Relaxed surfaces of AgS8Hf16C12 (P2/m)

Miller indices refer to the conventional cell with roughly a = 5.8 Å, b = 3.4 Å, c = 29.1 Å, beta = 90.1°. A slab's termination, or an adsorbate's site, needn't be the most stable one. Unless it was free, the lattice is the bulk crystal's, which may come from another functional.

A (001) slab (1 Ag, 12 C, 16 Hf and 8 S atoms), relaxed in r2SCAN:
37
Lattice="3.3605 0 0 0 5.8197 0 0 0 40.957" pbc="T T F"
S 1.68 0.833 7.493
S 0 3.743 7.492
Hf 1.68 2.776 9.069
Hf 0 5.685 9.069
C 0 1.804 10.376
C 1.68 4.713 10.377
Hf 1.68 0.836 11.721
Hf 0 3.747 11.72
C 1.68 2.775 13.052
C 0 5.686 13.051
Hf 0 1.808 14.346
Hf 1.68 4.715 14.35
C 1.68 0.836 15.731
C 0 3.748 15.733
Hf 1.68 2.768 16.982
Hf 0 5.693 16.971
S 0 1.828 18.606
S 1.68 4.704 18.607
Ag 0 0 20.479
S 1.68 1.116 22.35
S 0 3.991 22.351
Hf 0 0.127 23.986
Hf 1.68 3.052 23.975
C 0 2.071 25.224
C 1.68 4.983 25.226
Hf 1.68 1.105 26.607
Hf 0 4.012 26.611
C 0 0.133 27.906
C 1.68 3.044 27.905
Hf 0 2.072 29.237
Hf 1.68 4.983 29.237
C 1.68 1.106 30.58
C 0 4.015 30.581
Hf 0 0.134 31.888
Hf 1.68 3.044 31.888
S 0 2.077 33.465
S 1.68 4.987 33.464

A (001) slab with F added as an adsorbate (2 Ag, 24 C, 1 F, 32 Hf and 16 S atoms), relaxed in r2SCAN with the first 38 atoms held:
75
Lattice="3.3605 5.8197 0 -3.3605 5.8197 0 0 0 40.957" pbc="T T F"
S 0 3.743 6.242
S -1.68 6.653 6.243
S 1.68 6.653 6.243
S 0 9.563 6.242
Hf 0 5.685 7.819
Hf -1.68 8.595 7.819
Hf 1.68 8.595 7.819
Hf 0 11.505 7.819
C 0 1.804 9.126
C -1.68 4.713 9.127
C 1.68 4.713 9.127
C 0 7.624 9.126
Hf 0 3.747 10.47
Hf -1.68 6.656 10.471
Hf 1.68 6.656 10.471
Hf 0 9.567 10.47
C 0 5.686 11.801
C -1.68 8.595 11.802
C 1.68 8.595 11.802
C 0 11.506 11.801
Hf 0 1.808 13.096
Hf -1.68 4.715 13.1
Hf 1.68 4.715 13.1
Hf 0 7.627 13.096
C 0 3.748 14.483
C -1.68 6.656 14.481
C 1.68 6.656 14.481
C 0 9.568 14.483
Hf 0 5.693 15.721
Hf -1.68 8.588 15.732
Hf 1.68 8.588 15.732
Hf 0 11.513 15.721
S 0 1.828 17.356
S -1.68 4.704 17.357
S 1.68 4.704 17.357
S 0 7.648 17.356
Ag 0 0 19.229
Ag 0 5.82 19.229
S -0.002 3.992 21.106
S -1.684 6.937 21.104
S 1.678 6.937 21.104
S -0.002 9.813 21.107
Hf -0.003 0.127 22.74
Hf -1.685 3.053 22.73
Hf 1.677 3.054 22.729
Hf -0.005 5.948 22.738
C -0.003 2.073 23.98
C -1.683 4.985 23.981
C 1.675 4.986 23.983
C -0.001 7.892 23.981
Hf 1.677 6.925 25.346
Hf -0.001 4.015 25.351
Hf -1.687 6.929 25.352
Hf -0.004 9.835 25.363
C -0.001 0.133 26.664
C -1.684 3.046 26.665
C 1.674 3.046 26.663
C -0.005 5.954 26.673
Hf -0.019 2.078 27.954
Hf -1.659 4.986 27.96
Hf 1.665 4.99 27.98
Hf 0.008 7.87 27.963
C -1.665 6.905 29.349
C 1.661 6.942 29.325
C -0.004 4.006 29.369
C -0.026 9.849 29.363
Hf 0.064 0.14 30.5
Hf 1.701 2.966 30.539
Hf -1.735 3.047 30.599
Hf 0.064 5.873 30.778
F 1.964 6.047 31.921
S -1.891 5.015 32.205
S -0.049 7.892 32.206
S -0.049 2.308 32.445
S 0.94 4.087 32.656

A (001) slab with F added as an adsorbate (2 Ag, 24 C, 1 F, 32 Hf and 16 S atoms), relaxed in r2SCAN with the first 38 atoms held:
75
Lattice="3.3605 5.8197 0 -3.3605 5.8197 0 0 0 40.957" pbc="T T F"
S 0 3.743 6.242
S -1.68 6.653 6.243
S 1.68 6.653 6.243
S 0 9.563 6.242
Hf 0 5.685 7.819
Hf -1.68 8.595 7.819
Hf 1.68 8.595 7.819
Hf 0 11.505 7.819
C 0 1.804 9.126
C -1.68 4.713 9.127
C 1.68 4.713 9.127
C 0 7.624 9.126
Hf 0 3.747 10.47
Hf -1.68 6.656 10.471
Hf 1.68 6.656 10.471
Hf 0 9.567 10.47
C 0 5.686 11.801
C -1.68 8.595 11.802
C 1.68 8.595 11.802
C 0 11.506 11.801
Hf 0 1.808 13.096
Hf -1.68 4.715 13.1
Hf 1.68 4.715 13.1
Hf 0 7.627 13.096
C 0 3.748 14.483
C -1.68 6.656 14.481
C 1.68 6.656 14.481
C 0 9.568 14.483
Hf 0 5.693 15.721
Hf -1.68 8.588 15.732
Hf 1.68 8.588 15.732
Hf 0 11.513 15.721
S 0 1.828 17.356
S -1.68 4.704 17.357
S 1.68 4.704 17.357
S 0 7.648 17.356
Ag 0 0 19.229
Ag 0 5.82 19.229
S 0 3.991 21.104
S -1.68 6.936 21.103
S 1.68 6.937 21.103
S 0 9.81 21.104
Hf 0 0.122 22.737
Hf -1.68 3.048 22.728
Hf 1.68 3.049 22.729
Hf 0 5.941 22.737
C 0 2.07 23.978
C -1.68 4.985 23.981
C 1.68 4.982 23.98
C 0 7.889 23.978
Hf -1.68 6.923 25.342
Hf 1.68 6.924 25.346
Hf 0.001 4.007 25.36
Hf -0.001 9.827 25.36
C -0.001 0.131 26.667
C -1.68 3.038 26.662
C 1.68 3.045 26.662
C 0.001 5.951 26.667
Hf 0.005 2.054 27.966
Hf -1.68 5.007 27.962
Hf 1.68 5.009 27.963
Hf -0.005 7.874 27.966
C -1.68 6.89 29.306
C 0.008 4.02 29.362
C 1.68 6.918 29.367
C -0.008 9.84 29.362
Hf -1.68 3.083 30.524
Hf 1.68 3.121 30.498
Hf 0.019 0.155 30.696
Hf -0.019 5.975 30.696
F -1.68 7.515 31.927
S 1.68 4.771 32.213
S -1.68 4.891 32.216
S -0.655 1.876 32.56
S 0.655 7.696 32.56

A (001) slab with F added as an adsorbate (2 Ag, 24 C, 1 F, 32 Hf and 16 S atoms), relaxed in r2SCAN with the first 38 atoms held:
75
Lattice="3.3605 5.8197 0 -3.3605 5.8197 0 0 0 40.957" pbc="T T F"
S 0 3.743 6.242
S -1.68 6.653 6.243
S 1.68 6.653 6.243
S 0 9.563 6.242
Hf 0 5.685 7.819
Hf -1.68 8.595 7.819
Hf 1.68 8.595 7.819
Hf 0 11.505 7.819
C 0 1.804 9.126
C -1.68 4.713 9.127
C 1.68 4.713 9.127
C 0 7.624 9.126
Hf 0 3.747 10.47
Hf -1.68 6.656 10.471
Hf 1.68 6.656 10.471
Hf 0 9.567 10.47
C 0 5.686 11.801
C -1.68 8.595 11.802
C 1.68 8.595 11.802
C 0 11.506 11.801
Hf 0 1.808 13.096
Hf -1.68 4.715 13.1
Hf 1.68 4.715 13.1
Hf 0 7.627 13.096
C 0 3.748 14.483
C -1.68 6.656 14.481
C 1.68 6.656 14.481
C 0 9.568 14.483
Hf 0 5.693 15.721
Hf -1.68 8.588 15.732
Hf 1.68 8.588 15.732
Hf 0 11.513 15.721
S 0 1.828 17.356
S -1.68 4.704 17.357
S 1.68 4.704 17.357
S 0 7.648 17.356
Ag 0 0 19.229
Ag 0 5.82 19.229
S -0.001 3.995 21.104
S -1.68 6.94 21.1
S 1.68 6.94 21.102
S 0.001 9.814 21.104
Hf 0 0.13 22.735
Hf -1.68 3.054 22.728
Hf 1.68 3.054 22.725
Hf 0 5.95 22.735
C 0.001 2.075 23.975
C -1.68 4.988 23.978
C 1.68 4.988 23.976
C -0.001 7.895 23.975
Hf -1.68 6.929 25.348
Hf 0.002 4.017 25.356
Hf 1.68 6.926 25.352
Hf -0.002 9.837 25.356
C -0.002 0.136 26.656
C -1.68 3.047 26.655
C 1.68 3.049 26.655
C 0.002 5.956 26.656
Hf -0.003 2.078 27.962
Hf -1.68 4.984 27.962
Hf 1.68 4.987 27.98
Hf 0.003 7.898 27.962
C 0.001 4.017 29.336
C -1.68 6.927 29.314
C 1.68 6.926 29.335
C -0.001 9.837 29.336
Hf 0.041 0.161 30.584
Hf -1.68 3.047 30.607
Hf 1.68 3 30.584
Hf -0.041 5.98 30.584
S 1.68 4.987 32.117
S 0.003 2.075 32.202
S -1.68 4.991 32.202
S -0.003 7.895 32.202
F 1.68 4.99 33.722

A (001) slab (2 Ag, 24 C, 32 Hf and 16 S atoms), relaxed in r2SCAN with the first 38 atoms held:
74
Lattice="3.3605 5.8197 0 -3.3605 5.8197 0 0 0 40.957" pbc="T T F"
S 0 3.743 6.242
S -1.68 6.653 6.243
S 1.68 6.653 6.243
S 0 9.563 6.242
Hf 0 5.685 7.819
Hf -1.68 8.595 7.819
Hf 1.68 8.595 7.819
Hf 0 11.505 7.819
C 0 1.804 9.126
C -1.68 4.713 9.127
C 1.68 4.713 9.127
C 0 7.624 9.126
Hf 0 3.747 10.47
Hf -1.68 6.656 10.471
Hf 1.68 6.656 10.471
Hf 0 9.567 10.47
C 0 5.686 11.801
C -1.68 8.595 11.802
C 1.68 8.595 11.802
C 0 11.506 11.801
Hf 0 1.808 13.096
Hf -1.68 4.715 13.1
Hf 1.68 4.715 13.1
Hf 0 7.627 13.096
C 0 3.748 14.483
C -1.68 6.656 14.481
C 1.68 6.656 14.481
C 0 9.568 14.483
Hf 0 5.693 15.721
Hf -1.68 8.588 15.732
Hf 1.68 8.588 15.732
Hf 0 11.513 15.721
S 0 1.828 17.356
S -1.68 4.704 17.357
S 1.68 4.704 17.357
S 0 7.648 17.356
Ag 0 0 19.229
Ag 0 5.82 19.229
S -0.01 3.993 21.102
S -1.69 6.939 21.1
S 1.67 6.939 21.1
S -0.01 9.813 21.102
Hf -0.011 0.128 22.734
Hf -1.691 3.053 22.724
Hf 1.669 3.053 22.724
Hf -0.011 5.948 22.734
C -0.011 2.074 23.972
C -1.691 4.986 23.975
C 1.669 4.986 23.975
C -0.011 7.894 23.972
Hf -0.011 4.014 25.361
Hf -1.692 6.927 25.357
Hf 1.669 6.927 25.357
Hf -0.011 9.834 25.361
C -1.692 3.046 26.65
C -0.012 0.136 26.651
C 1.669 3.046 26.65
C -0.011 5.955 26.651
Hf -0.011 2.075 27.988
Hf -1.692 4.986 27.988
Hf 1.669 4.986 27.988
Hf -0.011 7.895 27.988
C -0.012 4.015 29.323
C -1.692 6.925 29.322
C 1.668 6.926 29.323
C -0.012 9.835 29.322
Hf -0.011 0.136 30.636
Hf -1.692 3.046 30.636
Hf 1.669 3.046 30.637
Hf -0.012 5.956 30.636
S -0.013 2.076 32.205
S -1.693 4.986 32.205
S 1.668 4.986 32.205
S -0.011 7.896 32.205
